Relaxed structures from a DFT study of interstitial H near the interface of amorphous HfO2 on amorphous SiO2

They can include metastable forms and reference structures, such as a clean host or a free molecule. Learned potentials proposed many of the starting structures, and made any amorphous part.

A periodic cell (HHf40O150Si35, charge +1), relaxed in r2SCAN:
226
Lattice="11 0 0 0 11 0 0 0 24.3671" pbc="T T T"
O 7.027 3.617 0.062
Si 8.039 2.316 0.185
Hf 8.028 7.329 0.194
Hf 3.347 10.815 0.151
O 1.327 3.247 0.549
O 0.854 8.778 0.628
O 7.046 1.217 0.89
Hf 4.315 7.656 0.908
O 1.669 0.396 1.135
O 9.338 2.767 1.073
Hf 10.61 4.592 1.161
O 6.234 7.994 1.228
O 9.005 8.655 1.419
Hf 10.875 10.486 1.426
O 8.711 5.752 1.453
Hf 7.266 10.076 1.484
O 3.989 0.948 1.81
O 3.456 9.328 1.839
O 9.014 0.117 2.001
Hf 2.244 2.134 2.13
O 0.649 5.862 2.275
O 4.144 3.4 2.528
O 3.444 6.732 2.459
Hf 5.648 1.968 2.714
O 0.157 1.327 2.87
O 7.383 3.005 2.946
O 5.825 10.815 2.919
O 0.199 9.174 3.014
Hf 9.238 1.87 3.13
O 9.822 4.106 3.229
Hf 7.913 4.966 3.249
Hf 1.613 7.646 3.206
O 7.522 9.145 3.311
O 1.464 3.444 3.425
Hf 9.334 8.32 3.435
Hf 3.736 10.465 3.487
O 5.991 5.505 3.638
Hf 4.019 5.124 3.688
O 2.535 1.002 3.915
Hf 0.382 4.996 4.344
O 8.368 6.681 4.319
O 8.169 0.6 4.372
O 10.922 7.122 4.398
O 2.768 8.772 4.423
O 5.341 1.712 4.628
O 2.189 5.988 4.574
Hf 6.667 10.103 4.866
Hf 1.125 1.963 5.04
O 10.014 2.309 5.162
O 4.679 10.189 5.213
O 3.87 3.891 5.307
O 9.266 9.113 5.331
O 7.673 4.431 5.436
O 6.146 8.171 5.451
O 4.479 6.293 5.566
O 0.295 0.153 5.72
Hf 6.545 6.224 5.731
O 1.274 3.883 5.826
O 10.184 5.309 6.032
Hf 9.205 0.321 6.091
Hf 4.116 8.379 6.129
Hf 9.84 7.31 6.228
Hf 4.453 2.224 6.359
O 2.43 1.652 6.625
Hf 9.11 3.607 6.595
Hf 2.755 5.16 6.591
O 7.294 10.647 6.705
O 8.381 1.829 7.147
O 8.061 6.814 7.062
O 0.475 8.033 7.129
O 2.779 9.732 7.337
Hf 0.823 10.072 7.285
O 3.146 7.032 7.435
O 4.891 0.574 7.527
O 5.932 2.904 7.585
O 9.789 10.313 7.783
O 3.436 3.693 7.926
O 5.084 8.751 7.882
O 10.993 3.058 7.986
O 1.266 5.5 8.034
O 5.851 5.785 8.031
Hf 6.77 0.99 8.233
Hf 1.825 2.257 8.521
O 8.793 4.253 8.486
O 0.874 0.486 8.717
Hf 1.681 7.406 8.803
Hf 4.032 10.345 8.942
Hf 7.801 6.055 8.951
Hf 5.119 4.02 9.236
Hf 10.822 4.636 9.235
O 9.803 6.506 9.239
Hf 4.909 7.377 9.329
O 3.333 1.279 9.49
O 8.436 1.145 9.648
O 0.437 8.948 9.565
O 6.097 10.456 9.586
O 3.192 8.491 9.654
O 6.94 7.614 9.8
Hf 10.072 10.828 9.753
O 3.804 5.788 9.9
O 5.97 2.217 10.038
O 6.867 4.655 10.187
O 1.385 3.533 10.262
O 1.076 6.273 10.502
Hf 7.972 2.936 10.578
O 9.06 9.277 10.654
O 9.842 3.717 10.891
Hf 10.415 7.69 10.889
O 3.993 3.642 10.998
Hf 7.051 9.362 11
O 10.821 0.908 11.172
O 5.124 8.328 11.283
O 3.891 10.582 11.25
Hf 4.191 1.667 11.385
Hf 2.6 5.068 11.447
Hf 0.27 2.628 11.903
O 8.984 6.646 11.892
Si 4.18 9.303 12.197
O 7.349 10.907 12.153
O 2.37 1.89 12.328
O 7.842 2.459 12.439
O 0.355 7.944 12.569
O 5.426 1.567 12.899
Si 6.994 1.202 13.042
O 1.059 4.363 12.956
O 3.502 5.915 12.984
O 7.271 8.217 12.979
O 2.932 8.693 13.019
Si 8.405 7.062 13.32
O 5.222 9.746 13.395
Si 1.86 1.44 13.837
O 0.335 1.933 13.785
O 1.992 10.869 14
Si 0.066 7.639 14.119
Si 6.169 8.678 14.146
O 9.673 4.175 14.231
O 7.722 5.865 14.159
O 9.461 7.808 14.307
Si 0.267 4.59 14.406
Si 4.334 6.046 14.357
O 5.368 7.315 14.407
Si 2.315 9.359 14.379
O 7.436 0.929 14.572
O 5.082 4.618 14.586
O 0.453 6.171 14.629
O 2.814 2.182 14.887
O 0.975 8.675 14.949
Si 8.428 4.76 15.122
O 7.041 9.395 15.305
O 3.403 9.31 15.573
O 7.244 3.812 15.732
O 3.476 6.292 15.731
Si 7.652 10.868 15.747
O 0.726 3.909 15.798
Si 5.625 3.919 15.952
O 4.959 2.469 16.273
O 9.197 10.916 16.263
Si 3.408 2.019 16.378
O 9.177 5.437 16.386
O 0.302 1.46 16.843
O 3.106 0.532 16.909
O 6.806 0.312 17.047
Si 0.902 2.973 17.096
Si 3.357 9.957 17.051
O 5.099 4.843 17.201
Si 4.223 6.22 17.176
Si 10.008 0.676 17.45
O 2.503 2.943 17.363
O 5.336 7.376 17.409
O 4.757 9.839 17.77
Si 8.968 5.738 17.949
O 2.356 9.101 17.993
O 7.667 6.609 18.145
O 9.143 1.829 18.234
Si 6.165 10.403 18.193
O 3.123 6.503 18.336
O 0.158 3.504 18.446
O 10.236 6.549 18.516
Si 6.477 7.56 18.538
O 7.039 9.079 18.529
O 10.387 10.603 18.611
O 8.707 4.371 18.768
Si 9.688 3.132 19.038
Si 2.611 7.887 19.044
O 5.968 0.29 19.511
O 1.246 7.588 19.794
Si 10.696 7.226 19.899
O 5.954 7.138 20.022
Si 9.894 10.205 20.104
O 3.663 8.363 20.206
O 9.887 8.595 20.235
O 8.413 10.768 20.425
Si 7.017 0.511 20.693
O 9.675 2.891 20.661
O 7.186 2.104 20.84
Si 4.784 7.562 21.049
O 10.494 6.159 21.112
O 10.874 10.901 21.194
Si 8.378 2.854 21.621
O 4.068 6.217 21.651
O 7.782 4.325 21.997
O 6.342 10.969 22.05
O 5.445 8.475 22.229
O 0.945 1.864 22.623
Si 0.388 0.32 22.657
O 2.573 4.118 22.703
Si 10.655 6.543 22.68
O 1.005 7.499 22.696
O 5.144 4.135 22.765
H 4.905 3.201 22.935
Si 3.754 5.221 22.866
O 1.7 10.283 22.947
O 8.593 2.062 23.032
Si 6.165 9.706 23.011
Si 6.763 4.623 23.202
O 9.371 7.356 23.162
Si 2.004 2.765 23.463
O 6.667 6.136 23.583
Si 1.585 8.699 23.58
O 10.793 5.28 23.697
O 3.272 1.791 23.787
O 3.196 8.637 23.812
O 7.526 9.309 23.788
O 10.415 0.01 23.881
O 3.848 5.948 24.264
O 5.289 10.228 24.293

A periodic cell (HHf40O150Si35, charge -1), relaxed in r2SCAN:
226
Lattice="11 0 0 0 11 0 0 0 24.3671" pbc="T T T"
O 7.081 3.722 0.025
H 3.829 3.98 0.005
Hf 8.075 7.381 0.116
Si 8 2.39 0.155
Hf 3.26 10.822 0.168
O 1.222 3.25 0.514
O 0.755 8.719 0.498
O 7.023 1.284 0.919
Hf 4.377 7.731 0.899
O 9.323 2.819 1.05
Hf 10.643 4.642 1.124
O 1.572 0.343 1.213
O 6.328 8.045 1.25
Hf 10.792 10.366 1.278
O 9.059 8.765 1.396
O 8.758 5.854 1.459
Hf 7.268 10.105 1.463
O 3.952 0.959 1.812
O 3.282 9.303 1.942
O 9.046 0.187 1.973
Hf 2.204 2.165 2.058
O 0.677 5.922 2.265
O 3.489 6.768 2.485
O 4.217 3.412 2.576
Hf 5.664 1.992 2.67
O 7.388 3.06 2.947
O 5.798 10.816 2.892
O 0.21 1.555 2.957
O 0.232 9.19 2.965
Hf 9.262 1.932 3.078
O 9.842 4.171 3.215
Hf 7.928 5.016 3.154
Hf 1.706 7.72 3.185
O 7.581 9.231 3.317
O 1.594 3.572 3.388
Hf 9.374 8.354 3.411
Hf 3.704 10.514 3.488
O 6.01 5.566 3.607
Hf 4.032 5.139 3.654
O 2.557 1.075 3.916
Hf 0.419 5.072 4.301
O 8.363 6.721 4.291
O 8.19 0.66 4.356
O 10.948 7.168 4.4
O 2.734 8.821 4.522
O 5.412 1.703 4.629
O 2.23 6.044 4.592
Hf 6.659 10.2 4.83
Hf 1.127 2.051 4.978
O 10.004 2.371 5.177
O 4.668 10.237 5.216
O 3.928 3.939 5.335
O 9.329 9.143 5.322
O 7.65 4.472 5.419
O 6.17 8.259 5.424
O 4.527 6.349 5.573
Hf 6.588 6.304 5.617
O 0.307 0.227 5.674
O 1.296 3.938 5.804
O 10.196 5.344 6.002
Hf 9.219 0.397 6.07
Hf 4.146 8.422 6.129
Hf 9.862 7.347 6.216
Hf 4.487 2.242 6.323
Hf 9.083 3.673 6.54
O 2.459 1.693 6.603
Hf 2.786 5.203 6.574
O 7.312 10.704 6.687
O 8.062 6.828 7.043
O 0.486 8.089 7.142
O 8.4 1.88 7.165
Hf 0.855 10.132 7.205
O 2.8 9.763 7.354
O 4.906 0.605 7.545
O 3.184 7.061 7.461
O 5.941 2.923 7.603
O 9.833 10.366 7.761
O 5.106 8.788 7.897
O 0.049 3.076 8.008
O 3.445 3.735 7.951
O 1.272 5.551 8.015
O 5.833 5.796 8.124
Hf 6.793 1.018 8.231
Hf 1.866 2.283 8.489
O 8.84 4.304 8.451
O 0.928 0.488 8.688
Hf 1.688 7.452 8.795
Hf 7.803 6.06 8.939
Hf 4.043 10.376 8.952
Hf 10.847 4.664 9.214
O 9.813 6.542 9.231
Hf 5.132 4.042 9.251
Hf 4.917 7.399 9.328
O 3.35 1.309 9.522
O 0.435 8.973 9.616
O 6.119 10.481 9.601
O 8.451 1.137 9.666
O 3.197 8.527 9.663
Hf 10.131 10.817 9.735
O 6.954 7.631 9.808
O 3.808 5.825 9.95
O 5.982 2.229 10.07
O 6.919 4.637 10.196
O 1.417 3.578 10.277
O 1.085 6.298 10.489
Hf 7.984 2.909 10.619
O 9.075 9.298 10.669
O 9.849 3.724 10.882
Hf 10.411 7.686 10.888
O 4.012 3.675 11.041
Hf 7.064 9.378 10.994
O 10.859 0.936 11.146
O 5.128 8.352 11.291
O 3.919 10.611 11.285
Hf 4.205 1.696 11.408
Hf 2.612 5.109 11.464
Hf 0.3 2.664 11.869
O 8.957 6.624 11.852
Si 4.183 9.315 12.214
O 7.34 10.872 12.231
O 2.387 1.907 12.368
O 7.858 2.419 12.483
O 0.349 7.841 12.589
O 5.431 1.571 12.933
O 1.04 4.392 12.967
O 3.493 5.943 13.042
O 7.234 8.166 12.962
O 2.9 8.715 12.99
Si 6.99 1.179 13.103
Si 8.367 7.008 13.282
O 5.206 9.718 13.444
Si 1.807 1.407 13.836
O 0.324 2.017 13.782
O 1.734 10.821 13.865
O 7.681 5.795 14.096
Si 0.029 7.561 14.135
Si 6.183 8.657 14.162
O 9.648 4.145 14.291
O 9.42 7.735 14.285
Si 2.201 9.369 14.319
Si 0.249 4.537 14.431
Si 4.319 6.051 14.422
O 5.377 7.308 14.499
O 5.035 4.599 14.626
O 7.382 0.913 14.654
O 0.413 6.117 14.7
O 0.926 8.617 14.948
O 2.809 1.957 14.953
Si 8.383 4.75 15.131
O 7.128 9.359 15.272
O 3.288 9.442 15.494
O 7.208 3.791 15.74
Si 7.771 10.805 15.749
O 0.738 3.863 15.816
O 3.466 6.292 15.799
Si 5.592 3.875 15.973
O 9.366 10.916 16.083
O 4.973 2.398 16.268
Si 3.429 1.934 16.444
O 9.057 5.502 16.389
O 0.406 1.405 16.855
Si 3.457 9.927 17.016
O 3.164 0.505 17.128
Si 0.944 2.938 17.12
O 7.167 0.111 17.21
O 5.045 4.765 17.232
Si 4.139 6.125 17.278
O 5.005 9.812 17.319
Si 10.059 0.642 17.374
O 2.549 2.946 17.356
O 5.207 7.276 17.662
Si 8.899 5.718 17.977
O 2.596 9.016 18.014
O 9.187 1.822 18.097
Si 6.231 10.271 18.203
O 7.56 6.498 18.277
O 2.977 6.354 18.385
O 0.193 3.449 18.467
O 10.165 6.561 18.494
O 10.312 10.552 18.55
O 8.736 4.31 18.736
Si 6.362 7.392 18.792
O 6.891 8.922 18.797
Si 9.702 3.065 19.011
Si 2.627 7.797 19.095
O 5.863 0.228 19.441
O 1.162 7.707 19.7
Si 10.643 7.256 19.867
Si 9.804 10.201 20.06
O 9.786 8.594 20.201
O 5.883 6.897 20.25
O 3.67 8.202 20.268
O 8.319 10.764 20.357
O 9.624 2.741 20.604
Si 6.896 0.471 20.658
O 7.114 2.051 20.813
O 10.474 6.189 21.08
O 10.809 10.901 21.118
Si 4.662 7.338 21.256
Si 8.329 2.787 21.59
O 7.884 4.289 21.943
O 3.833 6.135 21.868
O 6.214 10.88 21.99
O 5.37 8.385 22.335
O 5.289 4.254 22.541
Si 0.337 0.334 22.579
O 0.847 1.879 22.57
O 2.458 4.09 22.576
Si 10.694 6.603 22.637
O 1.072 7.508 22.573
O 1.643 10.295 22.885
O 8.522 2.002 23.017
Si 6.082 9.663 23.022
Si 6.741 4.639 23.062
Si 3.869 4.914 23.139
O 9.49 7.516 23.145
Si 1.939 2.797 23.393
O 6.919 6.165 23.483
Si 1.575 8.706 23.495
O 10.788 5.36 23.685
O 3.055 1.683 23.83
O 7.499 9.362 23.762
O 10.351 10.993 23.787
O 3.153 8.728 23.853
O 4.111 6.161 24.257
O 5.238 10.189 24.341

A periodic cell (HHf40O150Si35, charge -1), relaxed in r2SCAN:
226
Lattice="11 0 0 0 11 0 0 0 24.3671" pbc="T T T"
Hf 7.953 7.254 0.169
Hf 3.355 10.797 0.257
O 1.286 3.322 0.515
O 0.843 8.837 0.592
Hf 4.248 7.549 0.881
O 9.405 2.679 1.085
Hf 10.594 4.575 1.159
O 6.131 7.959 1.215
O 1.715 0.453 1.32
O 8.675 5.625 1.403
O 8.857 8.385 1.548
Hf 10.956 10.521 1.487
Hf 7.168 9.963 1.643
O 7.083 1.057 1.705
O 3.371 9.274 1.845
O 4.07 0.904 1.872
Hf 2.452 2.278 2.009
O 9.053 10.8 2.026
O 0.635 5.848 2.277
O 4.188 3.409 2.548
O 3.401 6.654 2.46
Hf 5.666 1.852 2.854
Hf 8.946 1.679 2.962
O 0.226 9.113 2.999
O 10.898 1.128 3.063
O 7.29 3.109 3.099
O 5.593 10.543 3.07
O 9.781 4.126 3.233
Hf 7.924 4.987 3.215
Hf 1.572 7.563 3.196
O 1.341 3.371 3.285
Hf 9.328 8.357 3.486
O 7.472 9.117 3.469
Hf 3.596 10.392 3.533
Hf 4.052 5.124 3.718
O 5.995 5.587 3.669
O 2.537 1.077 3.86
Hf 0.336 4.933 4.319
O 8.015 0.523 4.39
O 8.357 6.688 4.382
O 10.892 7.07 4.397
O 2.7 8.66 4.463
O 2.166 5.902 4.577
O 5.427 1.519 4.799
Hf 0.98 1.872 4.883
Hf 6.477 10.11 4.952
O 9.877 2.262 5.192
O 3.864 3.815 5.297
O 4.462 10.165 5.337
O 9.32 9.104 5.414
O 7.59 4.439 5.538
O 6.028 8.169 5.508
O 4.441 6.219 5.591
O 0.231 0.109 5.721
Hf 6.519 6.214 5.724
O 1.234 3.778 5.752
O 10.157 5.243 6.041
Hf 9.128 0.308 6.064
Hf 9.793 7.246 6.215
Hf 4.029 8.317 6.158
Hf 4.367 2.136 6.365
O 2.349 1.577 6.594
Hf 9.044 3.558 6.577
Hf 2.699 5.079 6.556
O 7.23 10.608 6.761
O 8.018 6.814 7.089
O 0.423 7.973 7.13
O 8.297 1.798 7.177
Hf 0.716 10.019 7.283
O 3.115 6.943 7.447
O 2.665 9.619 7.436
O 4.816 0.518 7.587
O 5.845 2.849 7.609
O 9.718 10.329 7.797
O 3.372 3.643 7.925
O 5.011 8.713 7.93
O 10.948 3.021 8.004
O 1.22 5.458 8.024
O 5.813 5.758 8.066
Hf 6.706 0.955 8.247
Hf 1.77 2.196 8.454
O 8.753 4.206 8.528
O 0.817 0.442 8.724
Hf 1.656 7.379 8.768
Hf 7.769 6.018 8.948
Hf 3.945 10.292 8.977
Hf 5.077 3.992 9.217
Hf 10.791 4.6 9.232
O 9.766 6.47 9.265
Hf 4.886 7.342 9.365
O 3.262 1.236 9.513
O 0.399 8.931 9.533
O 6.032 10.424 9.627
O 8.389 1.12 9.666
O 3.155 8.414 9.72
Hf 10.021 10.819 9.748
O 6.917 7.57 9.842
O 3.781 5.741 9.892
O 5.934 2.189 10.057
O 1.369 3.511 10.25
O 6.821 4.628 10.201
Hf 7.958 2.935 10.549
O 1.061 6.274 10.503
O 9.03 9.246 10.632
O 9.834 3.675 10.908
Hf 10.423 7.692 10.87
O 3.97 3.611 11.003
Hf 7.029 9.345 10.99
O 10.788 0.857 11.199
O 5.108 8.307 11.334
O 3.834 10.548 11.288
Hf 4.199 1.64 11.354
Hf 2.579 5.041 11.415
Hf 0.284 2.579 11.87
O 9.034 6.652 11.933
O 7.349 10.895 12.143
Si 4.171 9.291 12.239
O 2.378 1.87 12.321
O 7.818 2.462 12.42
O 0.344 8.109 12.546
O 5.415 1.539 12.899
O 1.031 4.372 12.872
Si 6.989 1.195 13.016
O 3.481 5.904 12.972
O 7.285 8.249 12.976
O 2.968 8.679 13.133
Si 8.432 7.117 13.328
O 5.227 9.769 13.419
Si 1.893 1.453 13.838
O 0.363 1.928 13.778
O 7.713 5.929 14.146
Si 0.083 7.736 14.083
Si 6.181 8.693 14.142
O 2.057 10.89 14.076
O 9.665 4.226 14.209
Si 0.26 4.657 14.299
Si 4.324 6.071 14.329
O 9.478 7.88 14.315
O 5.373 7.329 14.38
O 7.469 0.925 14.542
O 0.464 6.235 14.496
Si 2.371 9.385 14.479
O 5.084 4.652 14.582
O 2.863 2.224 14.863
O 1.007 8.697 14.993
Si 8.437 4.835 15.097
O 7.055 9.391 15.311
O 0.806 3.971 15.642
O 7.27 3.88 15.727
O 3.492 6.354 15.717
O 3.449 9.358 15.695
Si 7.648 10.877 15.732
Si 5.653 4.005 15.959
O 4.964 2.576 16.326
O 9.193 5.593 16.311
O 9.185 10.908 16.283
Si 3.418 2.094 16.371
O 0.296 1.533 16.748
O 3.099 0.613 16.914
O 6.743 0.36 16.971
Si 0.896 3.056 16.953
O 5.189 4.996 17.179
Si 4.267 6.346 17.151
Si 3.38 10.053 17.161
O 2.478 3.023 17.316
Si 10.027 0.738 17.402
O 5.324 7.562 17.39
Si 8.929 5.874 17.872
O 4.715 10.069 18.019
O 9.117 1.907 18.101
O 7.68 6.821 18.056
O 2.368 9.171 18.069
O 0.066 3.693 18.18
O 3.179 6.578 18.323
Si 6.191 10.594 18.26
O 10.219 6.568 18.528
Si 6.468 7.716 18.536
O 8.563 4.454 18.551
O 7.019 9.239 18.583
O 10.483 10.743 18.602
Si 9.629 3.279 18.801
Si 2.647 7.925 19.087
O 6.219 0.61 19.495
O 1.285 7.522 19.781
Si 10.723 7.237 19.904
O 5.962 7.224 19.997
Si 10.022 10.27 20.093
O 9.995 8.662 20.164
O 3.68 8.406 20.253
O 9.784 3.146 20.392
O 8.544 10.795 20.417
Si 7.197 0.58 20.771
O 10.469 6.207 21.128
Si 4.798 7.566 21.083
O 7.5 2.09 21.175
O 10.993 10.924 21.209
Si 8.659 3.157 21.535
O 4.059 6.237 21.624
O 7.81 4.502 21.832
O 6.412 10.848 21.955
O 5.479 8.427 22.294
O 1.123 1.895 22.536
O 5.217 4.127 22.615
O 0.936 7.633 22.634
Si 0.497 0.399 22.667
O 2.63 4.127 22.67
Si 10.619 6.628 22.699
Si 3.938 5.111 22.803
O 9.416 2.719 22.887
Si 6.185 9.7 23.04
O 1.79 10.348 22.985
Si 6.729 4.475 23.073
O 9.304 7.413 23.134
Si 2.049 2.844 23.473
Si 1.598 8.749 23.56
O 10.819 5.411 23.747
O 6.715 5.922 23.732
O 3.196 8.61 23.809
O 10.54 0.158 23.918
H 8.101 0.91 23.929
O 7.499 9.294 23.883
O 3.195 1.875 24.112
O 7.187 3.3 24.112
Si 8.475 2.289 24.165
O 3.908 5.887 24.211
O 5.282 10.339 24.242

A periodic cell (HHf40O150Si35, charge -1), relaxed in r2SCAN:
226
Lattice="11 0 0 0 11 0 0 0 24.3671" pbc="T T T"
Hf 3.339 10.822 0.044
O 7.015 3.673 0.063
Si 7.977 2.361 0.185
Hf 8.042 7.32 0.186
H 3.238 2.97 0.442
O 1.102 3.189 0.555
O 0.854 8.771 0.667
O 7.015 1.243 0.93
Hf 4.339 7.641 0.871
O 1.699 0.462 1.107
O 9.279 2.783 1.09
Hf 10.655 4.537 1.125
O 6.261 7.986 1.255
O 9.002 8.688 1.427
Hf 10.905 10.545 1.429
O 8.694 5.802 1.493
Hf 7.265 10.059 1.474
O 4.024 0.965 1.713
O 3.335 9.216 1.911
O 9.014 0.132 1.994
Hf 2.32 2.254 2.022
O 0.671 5.877 2.254
O 3.474 6.694 2.44
O 4.224 3.417 2.626
Hf 5.662 1.956 2.678
O 0.131 1.321 2.918
O 5.783 10.786 2.896
O 7.36 3.048 2.965
O 0.21 9.221 3.017
Hf 9.22 1.883 3.097
Hf 1.655 7.698 3.107
O 9.834 4.119 3.231
Hf 7.939 4.989 3.208
O 7.536 9.186 3.337
O 1.489 3.481 3.386
Hf 9.357 8.353 3.409
Hf 3.704 10.467 3.421
O 6.031 5.573 3.65
Hf 4.062 5.159 3.696
O 2.579 1.052 3.855
Hf 0.413 5.036 4.293
O 8.379 6.712 4.341
O 8.139 0.629 4.359
O 10.941 7.146 4.359
O 2.725 8.757 4.461
O 5.412 1.662 4.637
O 2.224 5.994 4.574
Hf 6.618 10.167 4.839
Hf 1.128 1.975 4.938
O 10 2.307 5.155
O 4.621 10.198 5.183
O 3.908 3.901 5.335
O 9.316 9.142 5.326
O 6.137 8.224 5.443
O 7.667 4.452 5.461
O 4.508 6.309 5.572
O 0.3 0.172 5.668
Hf 6.579 6.277 5.671
O 1.279 3.878 5.795
O 10.204 5.317 6.001
Hf 9.204 0.342 6.051
Hf 4.103 8.385 6.099
Hf 9.844 7.317 6.176
Hf 4.467 2.202 6.307
O 2.438 1.648 6.578
Hf 9.118 3.622 6.551
Hf 2.749 5.157 6.564
O 7.294 10.662 6.688
O 8.386 1.842 7.143
O 8.073 6.828 7.061
O 0.46 8.042 7.132
Hf 0.825 10.083 7.208
O 2.773 9.723 7.341
O 3.142 7.03 7.428
O 4.893 0.563 7.524
O 5.92 2.888 7.584
O 9.806 10.336 7.756
O 3.42 3.698 7.939
O 5.076 8.749 7.88
O 0.013 3.05 7.996
O 1.254 5.51 8.028
O 5.835 5.78 8.072
Hf 6.78 0.984 8.21
Hf 1.84 2.25 8.46
O 8.816 4.261 8.46
O 0.902 0.461 8.676
Hf 1.675 7.417 8.784
Hf 7.797 6.036 8.93
Hf 4.024 10.341 8.925
Hf 5.117 4.013 9.214
Hf 10.827 4.631 9.226
O 9.787 6.49 9.286
Hf 4.911 7.374 9.317
O 3.33 1.278 9.486
O 8.437 1.118 9.644
O 0.422 8.943 9.591
O 6.103 10.446 9.582
O 3.189 8.488 9.657
Hf 10.105 10.797 9.721
O 6.944 7.596 9.811
O 3.797 5.793 9.909
O 5.968 2.203 10.043
O 6.887 4.622 10.177
O 1.396 3.542 10.263
O 1.08 6.281 10.502
Hf 7.976 2.904 10.574
O 9.061 9.271 10.652
O 9.84 3.697 10.886
Hf 10.412 7.677 10.899
O 4.002 3.644 10.996
Hf 7.055 9.359 10.982
O 10.839 0.904 11.136
O 5.129 8.329 11.289
O 3.894 10.583 11.251
Hf 4.202 1.67 11.362
Hf 2.599 5.069 11.423
Hf 0.285 2.621 11.871
O 8.992 6.646 11.944
Si 4.182 9.306 12.193
O 7.334 10.884 12.178
O 2.38 1.891 12.324
O 7.84 2.433 12.441
O 0.356 7.945 12.583
O 5.417 1.562 12.901
O 1.029 4.362 12.957
O 3.489 5.91 12.985
O 7.264 8.222 13.001
O 2.929 8.696 13.012
Si 6.981 1.187 13.052
Si 8.404 7.081 13.358
O 5.205 9.748 13.41
Si 1.856 1.442 13.825
O 0.33 1.927 13.763
O 1.982 10.87 13.998
Si 0.063 7.642 14.129
O 7.72 5.897 14.215
Si 6.155 8.683 14.156
O 9.643 4.175 14.258
O 9.462 7.84 14.335
Si 0.242 4.584 14.404
Si 4.316 6.049 14.356
O 5.35 7.319 14.414
Si 2.316 9.361 14.373
O 7.406 0.926 14.595
O 5.071 4.624 14.594
O 0.424 6.167 14.637
O 2.801 2.187 14.883
O 0.987 8.667 14.957
Si 8.417 4.774 15.162
O 7.022 9.398 15.325
O 3.406 9.321 15.565
O 3.448 6.293 15.723
O 7.223 3.83 15.763
O 0.71 3.905 15.795
Si 7.639 10.869 15.774
Si 5.601 3.929 15.966
O 4.94 2.474 16.278
O 9.19 10.927 16.272
Si 3.385 2.024 16.378
O 9.18 5.431 16.427
O 3.075 0.536 16.899
O 0.285 1.468 16.853
Si 3.348 9.964 17.046
O 6.824 0.298 17.095
Si 0.88 2.982 17.106
O 5.055 4.848 17.206
Si 4.171 6.223 17.182
O 2.484 2.951 17.36
O 5.272 7.384 17.433
Si 9.985 0.697 17.471
O 4.753 9.869 17.747
Si 8.935 5.761 17.983
O 2.345 9.103 17.974
O 7.592 6.584 18.112
O 9.122 1.869 18.222
Si 6.152 10.397 18.237
O 3.053 6.498 18.32
O 0.14 3.521 18.451
O 10.166 6.629 18.539
Si 6.417 7.533 18.57
O 6.99 9.05 18.573
O 10.358 10.641 18.643
O 8.706 4.401 18.815
Si 2.588 7.896 19.044
Si 9.675 3.147 19.07
O 5.934 0.281 19.547
O 1.218 7.623 19.788
Si 10.667 7.276 19.929
O 5.901 7.08 20.039
O 3.67 8.376 20.162
Si 9.874 10.264 20.155
O 9.889 8.653 20.282
O 8.37 10.775 20.431
Si 6.98 0.529 20.737
O 9.666 2.873 20.675
O 7.186 2.115 20.833
O 10.465 6.189 21.114
Si 4.727 7.534 21.07
O 10.834 10.998 21.223
Si 8.362 2.864 21.648
O 3.923 6.27 21.67
O 7.831 4.339 22.02
O 6.321 10.97 22.09
O 5.432 8.476 22.206
O 5.212 4.239 22.638
Si 0.395 0.374 22.698
O 0.976 1.885 22.729
Si 10.636 6.554 22.692
O 1.011 7.459 22.724
O 2.612 4.096 22.768
Si 3.871 5.138 22.859
O 1.622 10.222 22.938
O 8.544 2.041 23.049
Si 6.151 9.684 23.023
Si 6.687 4.634 23.147
O 9.404 7.44 23.166
O 3.3 1.415 23.323
Si 2.21 2.698 23.557
O 6.765 6.164 23.563
Si 1.562 8.676 23.601
O 10.717 5.284 23.692
O 3.179 8.626 23.807
O 7.527 9.309 23.784
O 10.401 0.026 23.906
O 3.949 5.957 24.247
O 5.281 10.123 24.341
